Relaxed surfaces of Os4Ga2Al2Ge3 (P-4c2)

Miller indices refer to the conventional cell with roughly a = 5.9 Å, c = 18.7 Å. A slab's termination, or an adsorbate's site, needn't be the most stable one. Unless it was free, the lattice is the bulk crystal's, which may come from another functional.

A (104) slab (24 Al, 24 Ga, 36 Ge and 48 Os atoms), relaxed in r2SCAN with the first 56 atoms held:
132
Lattice="5.8875 0 0 0 30.1045 0 0 0 25.208" pbc="T T F"
Ga 1.12 3.285 10.571
Ge 3.926 7.227 10.639
Ga 4.768 18.337 10.571
Ge 1.961 22.279 10.639
Ga 0.885 11.2 10.683
Ga 5.002 26.252 10.683
Ge 2.028 0.68 10.857
Al 4.96 4.85 10.916
Ge 3.859 15.732 10.857
Al 0.927 19.902 10.916
Al 1.895 8.823 10.984
Al 3.993 23.876 10.984
Ge 4.556 12.782 11.211
Ge 1.331 27.834 11.211
Ga 4.768 1.9 11.673
Ga 1.12 16.952 11.673
Ge 1.961 5.69 11.863
Ge 3.926 20.742 11.863
Os 0 7.107 12.066
Ga 5.002 9.448 12.078
Os 0 22.16 12.066
Ga 0.885 24.501 12.078
Os 2.944 10.965 12.186
Os 0 14.701 12.151
Os 2.944 26.018 12.186
Os 0 29.753 12.151
Os 2.944 3.507 12.27
Os 2.944 18.559 12.27
Ge 2.028 13.209 12.867
Ge 3.859 28.261 12.867
Os 2.944 7.867 13.021
Os 2.944 22.92 13.021
Os 2.944 0.444 13.149
Os 0 4.155 13.085
Os 0 11.682 13.085
Os 2.944 15.496 13.149
Os 0 19.208 13.085
Os 0 26.734 13.085
Al 0.927 1.886 13.276
Al 4.96 16.938 13.276
Al 3.993 5.668 13.496
Al 1.895 20.72 13.496
Ge 1.331 9.609 13.738
Ge 4.556 24.661 13.738
Ga 4.768 13.731 14.238
Ga 1.12 28.784 14.238
Ge 3.926 2.621 14.307
Ge 1.961 17.673 14.307
Ga 0.885 6.594 14.351
Ga 5.002 21.647 14.351
Ge 3.859 11.127 14.525
Ge 2.028 26.179 14.525
Al 4.96 0.244 14.584
Al 0.927 15.297 14.584
Al 1.895 4.218 14.651
Al 3.993 19.27 14.651
Ge 1.846 5.939 7.381
Ge 4.041 20.991 7.381
Al 4.56 9.714 7.484
Al 1.328 24.766 7.484
Al 1.327 13.754 7.715
Al 4.56 28.806 7.715
Ge 1.462 2.35 7.756
Ge 4.426 17.402 7.756
Ga 4.744 6.489 8.027
Ga 1.144 21.541 8.027
Ge 1.696 10.185 8.138
Ge 4.192 25.238 8.138
Ga 4.621 13.921 8.189
Ga 1.267 28.973 8.189
Os 5.753 11.709 8.438
Os 0.135 26.762 8.438
Os 0.11 4.333 8.528
Os 5.778 19.385 8.528
Os 2.996 0.558 8.631
Os 2.846 8.055 8.563
Os 2.892 15.61 8.631
Os 3.041 23.107 8.563
Ge 3.976 2.825 8.934
Ge 1.911 17.877 8.934
Os 5.858 1.2 9.407
Os 2.829 12.494 9.369
Os 0.03 16.252 9.407
Os 3.058 27.546 9.369
Os 2.973 5.062 9.485
Os 5.815 8.798 9.484
Os 2.915 20.114 9.485
Os 0.073 23.85 9.484
Al 0.892 6.511 9.697
Al 4.995 21.563 9.697
Al 3.903 10.337 9.882
Al 1.985 25.389 9.882
Ge 1.373 14.261 10.217
Ge 4.515 29.313 10.217
Ge 4.525 8.176 14.831
Ge 1.363 23.229 14.831
Ga 1.045 12.341 15.316
Ga 4.842 27.393 15.316
Ge 1.976 1.072 15.486
Ge 3.912 16.124 15.486
Os 5.855 2.476 15.72
Os 5.833 10.083 15.741
Os 0.032 17.528 15.72
Os 0.054 25.135 15.741
Os 2.916 6.392 15.85
Os 2.888 13.959 15.873
Os 2.971 21.445 15.85
Os 2.999 29.011 15.873
Ga 4.865 4.805 16.096
Ga 1.023 19.857 16.096
Os 5.885 7.128 16.649
Ge 1.86 8.693 16.601
Os 0.003 22.18 16.649
Ge 4.027 23.745 16.601
Os 2.842 3.258 16.706
Os 2.836 10.948 16.715
Os 3.046 18.311 16.706
Os 3.052 26 16.715
Os 5.865 14.55 16.751
Os 0.023 29.602 16.751
Al 4.752 12.391 17.013
Al 1.136 27.443 17.013
Al 4.076 1.096 17.13
Al 1.812 16.148 17.13
Ge 1.321 5.107 17.284
Ge 4.567 20.16 17.284
Ga 4.347 8.994 17.487
Ga 1.541 24.046 17.487
Ge 1.626 12.888 17.795
Ge 4.261 27.94 17.795
Ga 1.179 1.517 17.879
Ga 4.709 16.569 17.879

A (001) slab (16 Al, 16 Ga, 24 Ge and 32 Os atoms), relaxed in r2SCAN:
88
Lattice="8.3262 0 0 0 8.3262 0 0 0 33.1328" pbc="T T F"
Os 0 0 7.379
Ge 2.38 0.216 7.707
Ge 5.946 8.11 7.707
Ge 1.991 3.853 8.102
Ge 6.335 4.473 8.102
Os 6.301 2.047 8.566
Os 2.026 6.279 8.566
Ga 3.942 2.561 9.094
Ga 4.384 5.765 9.094
Ga 0.331 1.57 9.2
Ga 7.995 6.756 9.2
Os 4.163 0 9.361
Os 0 4.163 9.542
Al 6.384 0.604 10.597
Al 6.085 3.457 10.643
Al 2.241 4.869 10.643
Al 1.942 7.722 10.597
Os 2.108 2.125 10.825
Os 6.218 6.201 10.825
Ge 4.175 1.418 11.842
Ge 8.32 2.755 11.845
Ge 0.006 5.571 11.845
Ge 4.151 6.908 11.842
Os 0 0 11.987
Os 4.163 4.163 11.995
Os 6.247 2.068 12.904
Os 2.079 6.258 12.904
Al 2.018 0.707 13.144
Al 6.309 7.619 13.144
Al 2.147 3.478 13.154
Al 6.179 4.848 13.154
Os 4.163 0 14.117
Os 0 4.163 14.128
Ga 8.173 1.41 14.377
Ga 4.322 2.749 14.374
Ga 4.005 5.577 14.374
Ga 0.153 6.917 14.377
Os 2.082 2.082 15.435
Os 6.244 6.244 15.435
Ge 5.951 0.491 15.775
Ge 6.538 3.673 15.783
Ge 1.789 4.653 15.783
Ge 2.375 7.835 15.775
Os 0 0 16.567
Os 4.163 4.163 16.565
Ge 3.672 1.788 17.358
Ge 0.49 2.374 17.35
Ge 7.836 5.952 17.35
Ge 4.654 6.538 17.358
Os 6.245 2.081 17.698
Os 2.081 6.245 17.698
Ga 1.414 0.158 18.759
Ga 2.754 4.01 18.756
Ga 5.573 4.317 18.756
Ga 6.912 8.168 18.759
Os 4.163 0 19.016
Os 0 4.163 19.004
Al 7.642 2.016 19.978
Al 4.87 2.145 19.989
Al 3.456 6.181 19.989
Al 0.685 6.31 19.978
Os 2.095 2.084 20.228
Os 6.231 6.242 20.228
Os 0 0 21.137
Os 4.163 4.163 21.146
Ge 2.745 0.012 21.291
Ge 1.408 4.157 21.288
Ge 6.918 4.17 21.288
Ge 5.581 8.314 21.291
Os 6.288 2.055 22.308
Os 2.038 6.271 22.308
Al 0.706 1.922 22.49
Al 3.559 2.221 22.536
Al 4.767 6.106 22.536
Al 7.62 6.404 22.49
Os 0 4.163 23.59
Os 4.163 0 23.771
Ga 5.733 3.832 23.932
Ga 2.593 4.494 23.932
Ga 6.724 0.221 24.039
Ga 1.602 8.105 24.039
Os 2.116 2.137 24.567
Os 6.21 6.189 24.567
Ge 8.016 2.172 25.031
Ge 0.31 6.155 25.031
Ge 4.379 1.783 25.426
Ge 3.947 6.543 25.426
Os 4.163 4.163 25.754

A (104) slab (24 Al, 24 Ga, 36 Ge and 48 Os atoms), relaxed in r2SCAN with the first 56 atoms held:
132
Lattice="5.8875 0 0 0 30.1045 0 0 0 25.3825" pbc="T T F"
Ge 1.961 1.386 10.639
Ga 1.12 12.496 10.571
Ge 3.926 16.438 10.639
Ga 4.768 27.548 10.571
Ga 5.002 5.359 10.683
Ga 0.885 20.412 10.683
Ge 2.028 9.891 10.857
Al 4.96 14.062 10.916
Ge 3.859 24.944 10.857
Al 0.927 29.114 10.916
Al 3.993 2.982 10.984
Al 1.895 18.035 10.984
Ge 1.331 6.941 11.211
Ge 4.556 21.993 11.211
Ga 4.768 11.111 11.673
Ga 1.12 26.164 11.673
Ge 1.961 14.901 11.863
Ge 3.926 29.953 11.863
Os 0 1.266 12.066
Ga 0.885 3.608 12.078
Os 0 16.319 12.066
Ga 5.002 18.66 12.078
Os 2.944 5.125 12.186
Os 0 8.86 12.151
Os 2.944 20.177 12.186
Os 0 23.912 12.151
Os 2.944 12.718 12.27
Os 2.944 27.77 12.27
Ge 3.859 7.368 12.867
Ge 2.028 22.421 12.867
Os 2.944 2.027 13.021
Os 2.944 17.079 13.021
Os 0 5.841 13.085
Os 2.944 9.655 13.149
Os 0 13.367 13.085
Os 0 20.893 13.085
Os 2.944 24.707 13.149
Os 0 28.419 13.085
Al 0.927 11.097 13.276
Al 4.96 26.15 13.276
Al 3.993 14.879 13.496
Al 1.895 29.932 13.496
Ge 4.556 3.768 13.738
Ge 1.331 18.82 13.738
Ga 1.12 7.891 14.238
Ga 4.768 22.943 14.238
Ge 3.926 11.833 14.307
Ge 1.961 26.885 14.307
Ga 5.002 0.754 14.351
Ga 0.885 15.806 14.351
Ge 2.028 5.286 14.525
Ge 3.859 20.338 14.525
Al 4.96 9.456 14.584
Al 0.927 24.508 14.584
Al 1.895 13.429 14.651
Al 3.993 28.481 14.651
Ge 4.038 0.1 7.381
Al 1.329 3.872 7.48
Al 4.561 19.008 7.484
Al 4.534 7.881 7.707
Al 1.337 22.999 7.707
Ge 4.425 26.621 7.75
Ge 1.509 11.677 7.894
Ga 1.137 0.647 8.026
Ga 4.574 15.607 8.026
Ge 4.183 4.332 8.134
Ga 1.222 8.074 8.23
Ge 1.729 19.5 8.152
Ga 4.622 23.167 8.185
Os 0.119 5.855 8.435
Os 5.76 20.977 8.447
Os 5.777 28.596 8.526
Os 3.034 2.209 8.558
Os 2.977 9.728 8.635
Os 5.829 13.481 8.61
Os 2.898 17.423 8.642
Os 2.888 24.836 8.63
Ge 1.91 27.098 8.934
Ge 3.962 11.965 9.004
Al 0.969 15.705 9.34
Os 3.04 6.642 9.373
Os 5.874 10.383 9.414
Os 0.013 18.028 9.437
Os 2.836 21.718 9.373
Os 0.026 25.476 9.408
Os 0.066 2.952 9.476
Os 2.979 14.218 9.488
Os 2.915 29.328 9.483
Al 4.994 0.667 9.699
Al 1.98 4.482 9.883
Al 3.919 19.544 9.885
Ge 4.51 8.406 10.216
Ge 1.362 23.475 10.211
Ge 1.353 2.35 14.84
Ge 4.543 17.381 14.812
Ga 4.84 6.486 15.321
Ga 1.044 21.553 15.316
Ge 1.975 10.279 15.487
Ge 3.889 25.34 15.478
Os 0.046 4.231 15.745
Os 5.855 11.684 15.718
Os 5.832 19.294 15.74
Os 0.014 26.713 15.714
Os 2.957 0.597 15.802
Os 2.995 8.109 15.868
Os 2.917 15.604 15.851
Os 2.885 23.176 15.882
Ga 0.916 29.064 15.888
Ga 4.863 14.013 16.099
Ge 3.981 2.846 16.62
Os 5.882 16.337 16.648
Ge 1.86 17.903 16.593
Os 0.035 1.265 16.725
Os 3.031 5.116 16.749
Os 2.839 12.467 16.706
Os 2.833 20.161 16.713
Os 5.858 23.761 16.749
Os 3.012 27.542 16.696
Os 0.01 8.704 16.759
Al 1.114 6.547 17.026
Al 4.749 21.602 17.018
Al 4.072 10.308 17.132
Al 1.795 25.372 17.156
Ge 1.322 14.318 17.284
Ge 4.463 29.414 17.429
Ga 4.337 18.196 17.475
Ga 1.429 3.336 17.632
Ge 4.252 7.049 17.799
Ge 1.612 22.099 17.793
Ga 1.168 10.723 17.879
Ga 4.677 25.812 17.864
Ge 1.945 0.545 18.149

A (110) slab (24 Al, 24 Ga, 36 Ge and 48 Os atoms), relaxed in r2SCAN with the first 44 atoms held:
132
Lattice="8.3262 0 0 0 18.7528 0 0 0 26.1641" pbc="T T F"
Ga 0.166 2.179 11.381
Ge 4.163 4.688 11.353
Ga 8.16 7.197 11.381
Ge 3.67 10.157 11.751
Ge 4.656 17.972 11.751
Os 6.245 1.15 12.045
Os 2.082 3.646 12.045
Os 6.245 5.73 12.045
Os 2.082 8.227 12.045
Os 6.245 10.526 12.045
Al 7.642 12.801 11.959
Os 2.082 13.023 12.045
Os 6.245 15.106 12.045
Al 0.684 15.329 11.959
Os 2.082 17.603 12.045
Al 4.847 12.801 12.132
Al 3.479 15.329 12.132
Ge 0.493 10.157 12.339
Ge 7.833 17.972 12.339
Ga 3.997 2.179 12.709
Ge 0 4.688 12.737
Ga 4.329 7.197 12.709
Al 6.158 3.424 13.443
Al 2.168 5.952 13.443
Ge 1.788 0.781 13.634
Ge 6.539 8.596 13.634
Ga 2.745 11.555 13.961
Ga 5.581 16.574 13.961
Os 4.163 0 14.127
Os 0 2.426 14.127
Os 4.163 4.688 14.127
Os 0 6.95 14.127
Os 4.163 9.376 14.127
Os 0 11.803 14.127
Ge 1.389 14.065 14.127
Os 4.163 14.065 14.127
Ge 6.937 14.065 14.127
Os 0 16.327 14.127
Ga 5.581 11.555 14.293
Ga 2.745 16.574 14.293
Ge 6.539 0.781 14.62
Ge 1.788 8.596 14.62
Al 2.168 3.424 14.811
Al 6.158 5.952 14.811
Ga 4.256 2.124 7.351
Ga 4.07 7.252 7.351
Ge 0 4.688 7.537
Ge 7.774 10.327 7.655
Al 3.361 12.81 7.651
Al 0.618 12.87 7.71
Al 4.966 15.319 7.651
Al 7.708 15.26 7.71
Ge 0.552 17.802 7.655
Os 6.297 13.083 7.867
Os 2.029 15.046 7.867
Os 1.98 10.622 7.997
Os 6.347 17.507 7.997
Os 2.202 0.927 8.064
Os 6.25 3.441 8.144
Os 2.077 5.935 8.144
Os 6.124 8.449 8.064
Ga 8.248 1.951 8.168
Ga 0.079 7.426 8.168
Ge 4.396 10.163 8.174
Ge 3.931 17.966 8.174
Ge 4.163 4.688 8.498
Al 1.977 3.403 9.125
Al 6.35 5.974 9.125
Ge 6.072 0.957 9.361
Ge 2.254 8.419 9.361
Ga 6.795 11.546 9.778
Ga 1.531 16.583 9.778
Os 0 14.065 9.933
Ge 2.778 14.059 9.924
Ge 5.548 14.07 9.924
Os 0 9.422 10.018
Os 4.122 11.873 9.957
Os 4.204 16.256 9.957
Os 0 18.708 10.018
Os 4.122 2.441 10.069
Os 0 4.688 10.093
Os 4.204 6.935 10.069
Ga 1.325 11.65 10.105
Ga 7.001 16.48 10.105
Ge 2.363 0.775 10.492
Ge 5.964 8.601 10.492
Al 6.316 3.433 10.681
Al 2.01 5.943 10.681
Ge 0 4.688 15.539
Ga 4.31 2.175 15.567
Ga 4.016 7.202 15.567
Ge 7.86 10.17 15.882
Ge 0.466 17.959 15.882
Os 2.051 1.124 16.149
Os 6.194 3.689 16.136
Os 2.132 5.687 16.136
Os 6.275 8.252 16.149
Os 2.114 10.55 16.182
Al 3.445 12.875 16.163
Os 6.293 13.04 16.224
Os 2.033 15.089 16.224
Al 4.881 15.255 16.163
Os 6.212 17.579 16.182
Al 0.686 12.772 16.371
Al 7.64 15.358 16.371
Ge 4.685 10.219 16.536
Ge 3.641 17.91 16.536
Ga 8.134 2.186 16.962
Ga 0.193 7.191 16.962
Ge 4.163 4.688 17.29
Al 2.015 3.4 17.522
Al 6.311 5.976 17.522
Ge 6.012 0.708 17.853
Ge 2.314 8.668 17.853
Os 0 4.688 18.129
Os 4.188 2.29 18.158
Os 4.139 7.087 18.158
Os 8.266 9.528 18.177
Os 4.219 11.984 18.238
Os 4.107 16.145 18.238
Os 0.06 18.601 18.177
Ga 6.936 11.666 18.321
Os 0 14.065 18.321
Ga 1.391 16.463 18.321
Ge 2.611 14.075 18.497
Ge 5.715 14.055 18.497
Ga 1.732 11.359 18.625
Ga 6.594 16.77 18.625
Ge 2.26 0.873 18.713
Ge 6.066 8.503 18.713
Al 6.307 3.428 18.819
Al 2.019 5.949 18.819

A (110) slab (24 Al, 24 Ga, 36 Ge and 48 Os atoms), relaxed in r2SCAN with the first 44 atoms held:
132
Lattice="8.3262 0 0 0 18.7528 0 0 0 26.1641" pbc="T T F"
Ga 0.166 2.179 11.381
Ge 4.163 4.688 11.353
Ga 8.16 7.197 11.381
Ge 3.67 10.157 11.751
Ge 4.656 17.972 11.751
Os 6.245 1.15 12.045
Os 2.082 3.646 12.045
Os 6.245 5.73 12.045
Os 2.082 8.227 12.045
Os 6.245 10.526 12.045
Al 7.642 12.801 11.959
Os 2.082 13.023 12.045
Os 6.245 15.106 12.045
Al 0.684 15.329 11.959
Os 2.082 17.603 12.045
Al 4.847 12.801 12.132
Al 3.479 15.329 12.132
Ge 0.493 10.157 12.339
Ge 7.833 17.972 12.339
Ga 3.997 2.179 12.709
Ge 0 4.688 12.737
Ga 4.329 7.197 12.709
Al 6.158 3.424 13.443
Al 2.168 5.952 13.443
Ge 1.788 0.781 13.634
Ge 6.539 8.596 13.634
Ga 2.745 11.555 13.961
Ga 5.581 16.574 13.961
Os 4.163 0 14.127
Os 0 2.426 14.127
Os 4.163 4.688 14.127
Os 0 6.95 14.127
Os 4.163 9.376 14.127
Os 0 11.803 14.127
Ge 1.389 14.065 14.127
Os 4.163 14.065 14.127
Ge 6.937 14.065 14.127
Os 0 16.327 14.127
Ga 5.581 11.555 14.293
Ga 2.745 16.574 14.293
Ge 6.539 0.781 14.62
Ge 1.788 8.596 14.62
Al 2.168 3.424 14.811
Al 6.158 5.952 14.811
Ga 4.25 2.129 7.34
Ga 4.077 7.248 7.34
Ge 0 4.688 7.517
Ge 7.821 10.275 7.637
Ge 0.505 17.855 7.637
Al 3.385 12.817 7.659
Al 0.607 12.878 7.702
Al 4.942 15.312 7.659
Al 7.72 15.251 7.702
Os 6.278 13.071 7.867
Os 2.049 15.058 7.867
Os 1.981 10.628 7.992
Os 6.345 17.501 7.992
Os 2.2 0.926 8.06
Os 6.25 3.446 8.138
Os 2.077 5.93 8.138
Os 6.127 8.45 8.06
Ga 8.254 1.967 8.176
Ga 0.072 7.41 8.176
Ge 4.398 10.166 8.187
Ge 3.928 17.963 8.187
Ge 4.163 4.688 8.501
Al 1.979 3.406 9.124
Al 6.348 5.971 9.124
Ge 6.074 0.959 9.349
Ge 2.252 8.418 9.349
Ga 6.797 11.536 9.766
Ga 1.529 16.593 9.766
Os 0 14.065 9.932
Ge 2.776 14.068 9.927
Ge 5.55 14.061 9.927
Os 8.325 9.421 10.02
Os 4.119 11.878 9.96
Os 4.207 16.251 9.96
Os 0.001 18.708 10.02
Os 4.125 2.438 10.064
Os 0 4.688 10.088
Os 4.201 6.938 10.064
Ga 1.324 11.657 10.097
Ga 7.002 16.472 10.097
Ge 2.363 0.78 10.494
Ge 5.963 8.597 10.494
Al 6.317 3.434 10.68
Al 2.01 5.943 10.68
Ge 0 4.688 15.53
Ga 4.314 2.174 15.567
Ga 4.012 7.202 15.567
Ge 7.849 10.172 15.881
Ge 0.477 17.957 15.881
Os 2.06 1.123 16.144
Os 6.19 3.697 16.126
Os 2.137 5.679 16.126
Os 6.267 8.253 16.144
Os 2.099 10.561 16.181
Al 3.444 12.867 16.161
Os 6.287 13.05 16.222
Os 2.039 15.079 16.222
Al 4.882 15.262 16.161
Os 6.227 17.568 16.181
Al 0.674 12.794 16.355
Al 7.653 15.335 16.355
Ge 4.649 10.177 16.566
Ge 3.677 17.952 16.566
Ga 8.14 2.185 16.974
Ga 0.186 7.191 16.974
Ge 4.163 4.688 17.316
Al 2.02 3.395 17.541
Al 6.306 5.981 17.541
Ge 6.016 0.669 17.888
Ge 2.31 8.707 17.888
Os 0 4.688 18.099
Os 4.194 2.271 18.152
Os 4.132 7.105 18.152
Os 8.27 9.526 18.17
Os 4.234 11.982 18.232
Os 4.093 16.147 18.232
Os 0.056 18.603 18.17
Ga 6.907 11.65 18.315
Os 0 14.065 18.331
Ga 1.419 16.479 18.315
Ge 2.625 14.073 18.501
Ge 5.702 14.056 18.501
Ga 1.637 11.464 18.568
Ga 6.689 16.665 18.568
Ge 2.244 0.882 18.724
Ge 6.082 8.494 18.724
Al 6.32 3.411 18.795
Al 2.006 5.966 18.795

A (102) slab (24 Al, 24 Ga, 36 Ge and 48 Os atoms), relaxed in r2SCAN with the first 56 atoms held:
132
Lattice="5.8875 0 0 0 22.1432 0 0 0 29.0984" pbc="T T F"
Ge 3.926 1.883 11.466
Ge 1.961 12.954 11.466
Os 2.944 4.321 11.836
Os 2.944 15.392 11.836
Ge 4.556 6.201 11.936
Ge 1.331 17.273 11.936
Ge 2.028 7.894 12.176
Ge 3.859 18.966 12.176
Ga 4.768 9.315 12.542
Ga 1.12 20.387 12.542
Os 2.944 11.029 12.573
Os 2.944 22.1 12.573
Al 1.895 2.403 13.014
Al 3.993 13.475 13.014
Os 0 0.84 13.127
Os 0 11.911 13.127
Ga 5.002 3.56 13.513
Ge 1.331 5.227 13.487
Ga 0.885 14.632 13.513
Ge 4.556 16.299 13.487
Os 0 7.349 13.738
Os 0 18.421 13.738
Al 0.927 9.833 14.059
Al 4.96 20.905 14.059
Os 2.944 8.43 14.417
Os 2.944 19.502 14.417
Al 3.993 1.417 14.584
Al 1.895 12.489 14.584
Ge 3.926 10.868 14.788
Ge 1.961 21.94 14.788
Ge 3.859 6.179 14.907
Ge 2.028 17.251 14.907
Os 2.944 3.836 15.008
Os 2.944 14.908 15.008
Ga 0.885 2.369 15.409
Ga 5.002 13.441 15.409
Os 0 4.81 15.62
Os 0 15.882 15.62
Al 4.96 8.717 15.836
Al 0.927 19.789 15.836
Ga 1.12 7.126 16.029
Ga 4.768 18.198 16.029
Os 0 0.156 16.174
Os 0 11.228 16.174
Ge 1.961 9.823 16.452
Ge 3.926 20.895 16.452
Os 2.944 1.19 16.823
Os 2.944 12.261 16.823
Ge 4.556 3.07 16.922
Ge 1.331 14.142 16.922
Ge 2.028 4.763 17.162
Ge 3.859 15.835 17.162
Ga 4.768 6.185 17.528
Ga 1.12 17.256 17.528
Os 2.944 7.898 17.559
Os 2.944 18.97 17.559
Ge 4.152 0.69 7.19
Ge 1.736 11.761 7.19
Ga 1.233 1.455 7.616
Ga 4.654 12.527 7.616
Os 3.212 3.045 7.773
Os 2.676 14.116 7.773
Al 2.24 5.461 7.994
Al 3.648 16.533 7.994
Os 0.241 3.976 8.222
Os 5.646 15.048 8.222
Ga 5.205 6.491 8.41
Ga 0.683 17.562 8.41
Ge 1.231 8.328 8.493
Ge 4.657 19.399 8.493
Os 0.038 10.583 8.792
Os 5.85 21.654 8.792
Al 5.054 1.953 9.186
Al 0.833 13.025 9.186
Os 2.944 0.459 9.438
Os 2.943 11.53 9.438
Al 4.13 4.539 9.616
Ge 3.916 9.26 9.611
Al 1.758 15.61 9.616
Ge 1.971 20.332 9.611
Ge 2.015 2.913 9.835
Ge 3.873 13.984 9.835
Os 3.01 6.986 9.935
Os 2.878 18.057 9.935
Ga 0.967 5.513 10.381
Ga 4.92 16.584 10.381
Os 0.012 7.925 10.648
Os 5.876 18.997 10.648
Al 0.951 0.704 10.882
Al 4.937 11.775 10.882
Ga 1.193 10.219 10.991
Ga 4.695 21.29 10.991
Os 0.034 3.304 11.208
Os 5.854 14.376 11.208
Os 0.017 8.746 18.053
Al 4.04 10.367 18.107
Os 5.87 19.818 18.053
Al 1.848 21.438 18.107
Ga 5.07 0.315 18.508
Ge 1.341 2.068 18.455
Ga 0.818 11.387 18.508
Ge 4.547 13.14 18.455
Os 0.046 4.238 18.705
Os 5.841 15.309 18.705
Al 1.024 6.716 19.021
Al 4.863 17.788 19.021
Os 3.043 5.292 19.489
Al 1.922 9.311 19.502
Os 2.844 16.364 19.489
Al 3.966 20.382 19.502
Ge 4.028 7.764 19.754
Ge 1.86 18.835 19.754
Ge 3.963 3.042 19.899
Ge 1.925 14.114 19.899
Os 3.017 0.721 19.957
Os 2.871 11.793 19.957
Os 5.866 1.642 20.498
Os 0.022 12.713 20.498
Ga 1.433 3.68 20.815
Al 5.212 5.7 20.777
Ga 4.454 14.751 20.815
Al 0.675 16.772 20.777
Ga 4.767 10.475 20.99
Ga 1.121 21.547 20.99
Os 0.124 8.168 21.09
Os 5.764 19.239 21.09
Ge 2.077 6.68 21.491
Ge 3.811 17.752 21.491
Os 2.925 8.951 21.652
Ge 1.269 10.756 21.676
Os 2.962 20.022 21.652
Ge 4.618 21.827 21.676
